Relaxed structures from a DFT study of gaseous LaCl2(OMe); name: dichloro(methoxo)lanthanum

They can include metastable forms and fragments. An ion may have rearranged or come apart. Learned potentials proposed many of the starting structures.

The neutral form of LaCl2(OMe) (1 C, 2 Cl, 3 H, 1 La and 1 O atoms, singlet), relaxed in ωB97X-D3(BJ):
8
pbc="F F F"
La -1.882 0.284 -0.003
Cl -3.19 -1.602 1.265
Cl -2.635 2.793 0.168
C 1.589 -0.304 -0.286
O 0.207 -0.066 -0.256
H 2.117 0.394 0.374
H 1.98 -0.174 -1.301
H 1.815 -1.325 0.041

The cation of LaCl2(OMe) (1 C, 2 Cl, 3 H, 1 La and 1 O atoms, charge +1, doublet), relaxed in ωB97X-D3(BJ):
8
pbc="F F F"
La -2.242 -0.347 -0.517
Cl -1.91 -1.792 1.52
Cl -2.161 2.089 0.122
C 1.309 0.067 -0.23
O 0.197 -0.368 -0.889
H 1.118 0.974 0.357
H 2.183 0.112 -0.886
H 1.505 -0.737 0.523

The anion of LaCl2(OMe) (1 C, 2 Cl, 3 H, 1 La and 1 O atoms, charge -1, doublet), relaxed in ωB97X-D3(BJ):
8
pbc="F F F"
La -1.944 -0.085 -0.449
Cl -3.197 -0.899 1.791
Cl -2.629 2.388 -1.259
C 1.588 -0.281 -0.011
O 0.221 -0.251 -0.235
H 1.822 -0.582 1.023
H 2.048 0.705 -0.178
H 2.09 -0.995 -0.681

The neutral form of LaCl(OMe) (1 C, 1 Cl, 3 H, 1 La and 1 O atoms, doublet), relaxed in ωB97X-D3(BJ):
7
pbc="F F F"
La -1.191 -0.533 -1.977
Cl 0.701 -0.516 -3.75
C 0.122 0.221 1.187
O -0.548 -0.089 -0.006
H 0.371 1.287 1.223
H 1.052 -0.353 1.271
H -0.508 -0.016 2.052

The cation of LaCl(OMe) (1 C, 1 Cl, 3 H, 1 La and 1 O atoms, charge +1, singlet), relaxed in ωB97X-D3(BJ):
7
pbc="F F F"
La -2.161 -0.185 -0.944
Cl -1.718 1.301 -2.926
C 0.839 -0.218 0.803
O -0.45 -0.302 0.189
H 0.734 0.208 1.802
H 1.49 0.416 0.199
H 1.266 -1.22 0.878

The anion of LaCl(OMe) (1 C, 1 Cl, 3 H, 1 La and 1 O atoms, charge -1, singlet), relaxed in ωB97X-D3(BJ):
7
pbc="F F F"
La -1.173 -0.565 -1.986
Cl 0.669 -0.542 -3.904
C 0.118 0.23 1.21
O -0.516 -0.092 0.019
H 0.365 1.302 1.255
H 1.057 -0.333 1.331
H -0.52 0 2.076
